Relaxed structures: Cmce KO(111) on F-43m InP(111)B

3 cells of KO(111) on 8 of InP(111)B, with [11-2] along [10-1]; the film is strained by +4.1% and −0.2% in the plane and −1.4% along its normal. The learned potential PET-MAD placed the film on the substrate, for up to three pairs of terminations. DFT then relaxed up to 6 Å on each side of the interface, with the rest of the substrate held and the rest of the film rigid, and the same atoms of each slab alone.

The interface (56 In, 60 K, 60 O and 56 P atoms), relaxed in r2SCAN+rVV10:
232
Lattice="8.3241 0 0 0 14.4177 0 0 0 56" pbc="T T F"
In 4.173 2.575 7.566
In 2.248 5.921 7.564
In 6.102 5.916 7.565
In 0.011 9.783 7.566
In 1.94 13.124 7.565
In 6.41 13.13 7.564
P 0.015 0.289 7.682
P 1.844 3.461 7.678
P 6.506 3.456 7.681
P 0.013 7.205 7.75
P 4.177 7.498 7.682
P 2.344 10.665 7.681
P 6.006 10.67 7.678
P 4.175 14.414 7.75
In 0.009 0.018 10.269
In 2.071 3.595 10.267
In 6.266 3.595 10.27
In 4.171 7.227 10.269
In 2.104 10.803 10.27
In 6.234 10.804 10.267
In 4.172 -0.001 10.36
In 0.01 7.208 10.36
P 4.169 4.805 11.139
P 0.007 12.014 11.139
P 2.083 1.206 11.157
P 6.259 1.204 11.158
P 0.007 4.796 11.158
P 2.097 8.413 11.158
P 6.245 8.415 11.157
P 4.169 12.005 11.158
In 2.081 1.202 13.698
In 6.243 1.202 13.698
In 0 4.806 13.698
In 4.162 4.806 13.698
In 2.081 8.41 13.698
In 6.243 8.41 13.698
In 0 12.015 13.698
In 4.162 12.015 13.698
P 0 2.403 14.547
P 4.162 2.403 14.547
P 2.081 6.007 14.547
P 6.243 6.007 14.547
P 0 9.612 14.547
P 4.162 9.612 14.547
P 2.081 13.216 14.547
P 6.243 13.216 14.547
In 0 2.403 17.096
In 4.162 2.403 17.096
In 2.081 6.007 17.096
In 6.243 6.007 17.096
In 0 9.612 17.096
In 4.162 9.612 17.096
In 2.081 13.216 17.096
In 6.243 13.216 17.096
P 0 0 17.946
P 4.162 0 17.946
P 2.081 3.604 17.946
P 6.243 3.604 17.946
P 0 7.209 17.946
P 4.162 7.209 17.946
P 2.081 10.813 17.946
P 6.243 10.813 17.946
In 0 0 20.494
In 4.162 0 20.494
In 2.081 3.604 20.494
In 6.243 3.604 20.494
In 0 7.209 20.494
In 4.162 7.209 20.494
In 2.081 10.813 20.494
In 6.243 10.813 20.494
P 2.081 1.202 21.344
P 6.243 1.202 21.344
P 0 4.806 21.344
P 4.162 4.806 21.344
P 2.081 8.41 21.344
P 6.243 8.41 21.344
P 0 12.015 21.344
P 4.162 12.015 21.344
In 2.081 1.202 23.893
In 6.243 1.202 23.893
In 0 4.806 23.893
In 4.162 4.806 23.893
In 2.081 8.41 23.893
In 6.243 8.41 23.893
In 0 12.015 23.893
In 4.162 12.015 23.893
P 8.322 9.609 24.647
P 4.166 2.399 24.712
P 2.081 6.011 24.698
P 6.242 6.01 24.695
P 2.084 13.22 24.656
P 6.237 13.214 24.678
P 0 2.403 24.917
P 4.17 9.607 24.905
In 8.322 9.476 27.148
In 4.204 2.286 27.247
In 1.994 6.054 27.225
In 6.333 6.08 27.218
In 2.196 13.314 27.161
In 6.108 13.253 27.192
In 0.041 2.413 27.594
In 4.206 9.617 27.565
P 1.99 10.88 28.074
P 2.262 3.676 28.249
P 6.399 10.872 28.229
P 8.289 14.255 28.171
P 6.139 3.706 28.268
P 4.155 7.081 28.281
P 8.323 7.222 28.302
P 4.159 14.406 28.341
In 0.106 11.966 29.487
In 4.227 4.885 29.705
K 0.457 4.734 30.685
K 1.824 8.937 30.706
K 1.742 0.21 30.84
K 6.304 8.183 31.081
K 5.644 12.958 31.177
K 6.244 2.725 31.472
O 0.685 11.859 31.491
O 0.489 2.275 31.688
O 4.072 4.611 31.779
O 0.657 6.948 31.827
O 5.34 5.41 31.991
O 4.082 9.375 32.128
O 5.217 10.328 32.29
O 5.003 0.739 32.394
O 0.103 12.856 32.419
O 3.796 14.271 32.374
K 2.887 2.353 32.75
O 0.341 8.094 32.721
K 3.031 11.761 32.731
O 0.175 3.192 32.833
K 3.112 7.013 32.764
K 7.609 0.685 33.427
K 7.617 10.4 33.361
K 7.552 5.669 33.489
K 4.503 4.689 34.647
K 4.512 9.524 34.695
K 4.481 14.348 34.788
O 3.467 2.399 35.322
K 0.857 8.049 35.341
K 0.87 12.843 35.314
K 0.808 3.221 35.384
O 3.505 7.141 35.362
O 3.463 11.96 35.352
O 6.924 4.778 35.887
O 6.944 9.57 35.86
O 6.965 14.343 35.889
O 8.17 0.815 36.024
O 8.17 5.621 36.024
O 8.17 10.427 36.024
K 5.934 2.372 36.524
K 5.934 7.178 36.524
K 5.934 11.984 36.524
O 3.272 3.228 36.557
O 3.272 8.034 36.557
O 3.272 12.84 36.557
K 2.309 0.865 37.215
K 2.309 5.671 37.215
K 2.309 10.476 37.215
K 7.442 0.039 38.457
K 7.442 4.845 38.457
K 7.442 9.651 38.457
O 6.487 2.486 39.121
K 3.824 3.34 39.149
O 6.487 7.292 39.121
K 3.824 8.146 39.149
O 6.487 12.098 39.121
K 3.824 12.952 39.149
O 1.591 0.09 39.645
O 1.591 4.896 39.645
O 1.591 9.702 39.645
O 2.826 0.928 39.815
O 2.826 5.734 39.815
O 2.826 10.54 39.815
K 0.59 2.485 40.315
O 6.252 3.341 40.348
K 0.59 7.291 40.315
O 6.252 8.147 40.348
K 0.59 12.097 40.315
O 6.252 12.953 40.348
K 5.289 0.977 41.006
K 5.289 5.783 41.006
K 5.289 10.589 41.006
K 2.098 0.152 42.248
K 2.098 4.957 42.248
K 2.098 9.763 42.248
O 1.143 2.599 42.912
K 6.804 3.453 42.94
O 1.143 7.405 42.912
K 6.804 8.259 42.94
O 1.143 12.21 42.912
K 6.804 13.065 42.94
O 4.571 0.202 43.436
O 4.571 5.008 43.436
O 4.571 9.814 43.436
O 5.806 1.04 43.606
O 5.806 5.846 43.606
O 5.806 10.652 43.606
K 3.568 2.584 44.091
O 0.937 3.47 44.123
K 3.568 7.39 44.091
O 0.937 8.275 44.123
K 3.568 12.196 44.091
O 0.937 13.081 44.123
K 8.266 1.097 44.771
K 8.266 5.903 44.771
K 8.266 10.709 44.771
K 5.119 0.204 46.024
K 5.119 5.01 46.024
K 5.119 9.816 46.024
O 4.102 2.654 46.709
K 1.417 3.568 46.708
O 4.102 7.46 46.709
K 1.417 8.373 46.708
O 4.102 12.266 46.709
K 1.417 13.179 46.708
O 7.557 0.296 47.187
O 7.557 5.102 47.187
O 7.557 9.908 47.187
O 0.453 1.169 47.344
O 0.453 5.975 47.344
O 0.453 10.781 47.344
K 6.578 2.665 47.938
O 3.882 3.512 47.936
K 6.578 7.471 47.938
O 3.882 8.318 47.936
K 6.578 12.277 47.938
O 3.882 13.124 47.936
K 2.906 1.133 48.442
K 2.906 5.939 48.442
K 2.906 10.745 48.442

The strained slab of Cmce KO(111) alone (60 K and 60 O atoms), relaxed in r2SCAN+rVV10:
120
Lattice="8.3241 0 0 0 14.4177 0 0 0 30.72" pbc="T T F"
K 1.539 4.651 6.642
K 1.538 9.457 6.642
K 1.538 14.262 6.642
O 0.564 2.276 7.177
K 6.181 3.119 7.172
O 0.563 7.082 7.176
K 6.182 7.925 7.172
O 0.564 11.887 7.178
K 6.181 12.731 7.173
O 3.987 4.622 7.736
O 3.987 9.428 7.736
O 3.987 14.234 7.737
O 5.205 0.692 7.891
O 5.206 5.498 7.891
O 5.205 10.304 7.89
K 3.026 2.232 8.385
O 0.327 3.168 8.372
K 3.026 7.038 8.385
O 0.327 7.975 8.373
K 3.026 11.843 8.386
O 0.327 12.78 8.373
K 7.638 0.79 9.07
K 7.637 5.596 9.07
K 7.637 10.402 9.07
K 4.497 4.714 10.318
K 4.497 9.519 10.317
K 4.497 14.326 10.318
O 3.503 2.348 10.978
K 0.875 3.22 10.996
O 3.503 7.154 10.978
K 0.875 8.025 10.996
O 3.504 11.959 10.979
K 0.874 12.831 10.998
O 6.97 4.747 11.501
O 6.971 9.553 11.501
O 6.971 14.359 11.501
O 8.197 0.804 11.655
O 8.197 5.61 11.655
O 8.197 10.416 11.655
K 5.961 2.361 12.155
O 3.299 3.217 12.188
K 5.961 7.167 12.155
O 3.299 8.023 12.188
K 5.961 11.973 12.155
O 3.299 12.829 12.188
K 2.336 0.854 12.846
K 2.336 5.66 12.846
K 2.336 10.465 12.846
K 7.469 0.028 14.088
K 7.469 4.834 14.088
K 7.469 9.64 14.088
O 6.514 2.475 14.752
K 3.851 3.329 14.78
O 6.514 7.281 14.752
K 3.851 8.135 14.78
O 6.514 12.087 14.752
K 3.851 12.941 14.78
O 1.618 0.079 15.276
O 1.618 4.885 15.276
O 1.618 9.691 15.276
O 2.853 0.917 15.446
O 2.853 5.723 15.446
O 2.853 10.528 15.446
K 0.617 2.474 15.945
K 0.617 7.279 15.945
K 0.617 12.085 15.945
O 6.279 3.33 15.979
O 6.279 8.136 15.979
O 6.279 12.942 15.979
K 5.316 0.966 16.637
K 5.316 5.772 16.637
K 5.316 10.578 16.637
K 2.125 0.141 17.879
K 2.125 4.946 17.879
K 2.125 9.752 17.879
O 1.17 2.587 18.543
O 1.17 7.393 18.543
O 1.17 12.199 18.543
K 6.832 3.442 18.571
K 6.832 8.248 18.571
K 6.832 13.054 18.571
O 4.598 0.191 19.067
O 4.598 4.997 19.067
O 4.598 9.803 19.067
O 5.833 1.029 19.236
O 5.833 5.835 19.236
O 5.833 10.641 19.236
K 3.596 2.573 19.721
K 3.596 7.379 19.721
K 3.596 12.185 19.721
O 0.965 3.458 19.754
O 0.965 8.264 19.754
O 0.965 13.07 19.754
K 8.293 1.086 20.402
K 8.293 5.892 20.402
K 8.293 10.698 20.402
K 5.147 0.193 21.655
K 5.147 4.998 21.655
K 5.147 9.804 21.655
O 4.13 2.643 22.34
K 1.444 3.557 22.339
O 4.13 7.449 22.34
K 1.444 8.362 22.339
O 4.13 12.255 22.34
K 1.444 13.168 22.339
O 7.585 0.285 22.818
O 7.585 5.09 22.818
O 7.585 9.896 22.818
O 0.48 1.158 22.975
O 0.48 5.964 22.975
O 0.48 10.77 22.975
K 6.605 2.654 23.569
O 3.909 3.501 23.567
K 6.605 7.46 23.569
O 3.909 8.307 23.567
K 6.605 12.266 23.569
O 3.909 13.113 23.567
K 2.934 1.122 24.073
K 2.934 5.928 24.073
K 2.934 10.733 24.073

The interface (56 In, 60 K, 60 O and 56 P atoms), relaxed in r2SCAN+rVV10:
232
Lattice="8.3241 0 0 0 14.4177 0 0 0 57.6" pbc="T T F"
P 6.245 6.01 7.166
P 2.083 13.219 7.166
In 6.247 3.839 8.735
In 4.372 7.098 8.741
In 8.122 7.091 8.742
In 2.085 11.048 8.735
In 0.21 14.307 8.741
In 3.959 14.3 8.742
P 6.247 1.202 9.324
P 2.085 8.411 9.324
In 2.088 3.614 9.626
In 6.25 10.823 9.626
P 2.087 1.191 9.915
P 4.189 4.822 9.916
P 8.31 4.817 9.915
P 6.249 8.4 9.915
P 0.026 12.03 9.916
P 4.149 12.025 9.915
In 6.242 1.203 12.104
In 2.08 8.412 12.104
In 2.081 1.203 12.441
In 0.002 4.806 12.44
In 4.161 4.806 12.442
In 6.243 8.412 12.441
In 4.164 12.015 12.44
In 8.323 12.015 12.442
P 0 2.403 13.201
P 4.162 2.403 13.201
P 2.081 6.007 13.201
P 6.243 6.007 13.201
P 0 9.612 13.201
P 4.162 9.612 13.201
P 2.081 13.216 13.201
P 6.243 13.216 13.201
In 0 2.403 15.75
In 4.162 2.403 15.75
In 2.081 6.007 15.75
In 6.243 6.007 15.75
In 0 9.612 15.75
In 4.162 9.612 15.75
In 2.081 13.216 15.75
In 6.243 13.216 15.75
P 0 0 16.599
P 4.162 0 16.599
P 2.081 3.604 16.599
P 6.243 3.604 16.599
P 0 7.209 16.599
P 4.162 7.209 16.599
P 2.081 10.813 16.599
P 6.243 10.813 16.599
In 0 0 19.148
In 4.162 0 19.148
In 2.081 3.604 19.148
In 6.243 3.604 19.148
In 0 7.209 19.148
In 4.162 7.209 19.148
In 2.081 10.813 19.148
In 6.243 10.813 19.148
P 2.081 1.202 19.997
P 6.243 1.202 19.997
P 0 4.806 19.997
P 4.162 4.806 19.997
P 2.081 8.41 19.997
P 6.243 8.41 19.997
P 0 12.015 19.997
P 4.162 12.015 19.997
In 2.081 1.202 22.546
In 6.243 1.202 22.546
In 0 4.806 22.546
In 4.162 4.806 22.546
In 2.081 8.41 22.546
In 6.243 8.41 22.546
In 0 12.015 22.546
In 4.162 12.015 22.546
P 0 2.403 23.396
P 4.162 2.403 23.396
P 2.081 6.007 23.396
P 6.243 6.007 23.396
P 0 9.612 23.396
P 4.162 9.612 23.396
P 2.081 13.216 23.396
P 6.243 13.216 23.396
In 0.018 2.346 25.941
In 4.173 2.38 25.943
In 6.19 6.023 25.948
In 8.296 9.639 25.946
In 6.262 13.219 25.925
In 2.032 6.04 25.968
In 4.195 9.645 25.95
In 2.123 13.246 25.957
P 4.117 7.234 26.744
P 2.061 3.612 26.796
P 6.285 3.603 26.772
P 2.095 10.825 26.785
P 6.24 10.856 26.842
P 0.024 14.393 26.785
P 4.215 14.406 26.83
P 8.245 7.219 26.855
In 2.624 3.17 29.229
In 5.92 3.256 29.253
In 4.026 7.272 29.273
In 7.984 7.932 29.308
In 1.635 10.66 29.271
In 0.136 14.406 29.338
In 6.061 11.196 29.424
In 4.472 14.114 29.407
P 2.309 0.947 30.313
P 4.223 4.833 30.3
P 6.415 1.122 30.43
P 1.918 8.373 30.373
P 5.87 8.728 30.397
P 8.297 12.102 30.423
K 4.112 2.35 32.715
K 3.943 12.027 32.693
K 4.064 7.212 32.82
K 0.411 0.838 33.097
K 0.413 10.373 33.149
K 0.486 5.79 33.2
O 3.131 9.671 33.638
O 3.077 4.881 33.658
O 3.202 14.361 33.704
O 6.596 11.981 34.139
O 6.632 2.399 34.171
O 6.63 7.145 34.172
O 7.784 3.257 34.264
O 7.78 8.014 34.315
O 7.772 12.784 34.307
K 5.666 0.012 34.634
K 5.584 4.81 34.645
K 5.622 9.607 34.592
O 2.875 0.947 34.697
O 2.898 10.601 34.736
O 2.828 5.778 34.784
K 1.864 3.315 35.391
K 1.854 8.189 35.429
K 1.828 12.947 35.416
K 7.076 2.478 36.727
K 7.059 7.274 36.731
K 7.048 12.069 36.725
O 6.062 0.107 37.341
K 3.439 0.969 37.326
O 6.055 4.905 37.346
O 6.057 9.711 37.345
K 3.442 10.593 37.338
K 3.422 5.779 37.357
O 1.204 2.502 37.87
O 1.198 7.316 37.877
O 1.201 12.115 37.88
O 2.425 3.365 38.019
O 2.425 8.171 38.019
O 2.425 12.977 38.019
K 0.189 0.116 38.519
K 0.189 4.922 38.519
K 0.189 9.728 38.519
O 5.851 0.972 38.551
O 5.851 5.778 38.551
O 5.851 10.584 38.551
K 4.888 3.414 39.21
K 4.888 8.22 39.21
K 4.888 13.026 39.21
K 1.697 2.589 40.452
K 1.697 7.395 40.452
K 1.697 12.201 40.452
O 0.742 0.23 41.116
K 6.403 1.084 41.144
O 0.742 5.036 41.116
K 6.403 5.89 41.144
O 0.742 9.842 41.116
K 6.403 10.696 41.144
O 4.17 2.639 41.64
O 4.17 7.445 41.64
O 4.17 12.251 41.64
O 5.405 3.477 41.81
O 5.405 8.283 41.81
O 5.405 13.089 41.81
K 3.169 0.228 42.309
O 0.507 1.085 42.342
K 3.169 5.034 42.309
O 0.507 5.891 42.342
K 3.169 9.84 42.309
O 0.507 10.696 42.342
K 7.868 3.527 43.001
K 7.868 8.333 43.001
K 7.868 13.139 43.001
K 4.677 2.701 44.243
K 4.677 7.507 44.243
K 4.677 12.313 44.243
O 3.722 0.342 44.907
K 1.059 1.197 44.934
O 3.722 5.148 44.907
K 1.059 6.003 44.934
O 3.722 9.954 44.907
K 1.059 10.808 44.934
O 7.15 2.752 45.431
O 7.15 7.558 45.431
O 7.15 12.364 45.431
O 0.061 3.59 45.6
O 0.061 8.396 45.6
O 0.061 13.202 45.6
K 6.147 0.328 46.085
O 3.516 1.213 46.118
K 6.147 5.134 46.085
O 3.516 6.019 46.118
K 6.147 9.94 46.085
O 3.516 10.825 46.118
K 2.521 3.647 46.765
K 2.521 8.453 46.765
K 2.521 13.259 46.765
K 7.698 2.753 48.019
K 7.698 7.559 48.019
K 7.698 12.365 48.019
O 6.681 0.398 48.703
K 3.996 1.311 48.703
O 6.681 5.204 48.703
K 3.996 6.117 48.703
O 6.681 10.01 48.703
K 3.996 10.923 48.703
O 1.812 2.845 49.181
O 1.812 7.651 49.181
O 1.812 12.457 49.181
O 3.032 3.719 49.339
O 3.032 8.525 49.339
O 3.032 13.331 49.339
K 0.833 0.409 49.932
O 6.461 1.256 49.931
K 0.833 5.215 49.932
O 6.461 6.061 49.931
K 0.833 10.021 49.932
O 6.461 10.867 49.931
K 5.486 3.683 50.437
K 5.486 8.488 50.437
K 5.486 13.294 50.437
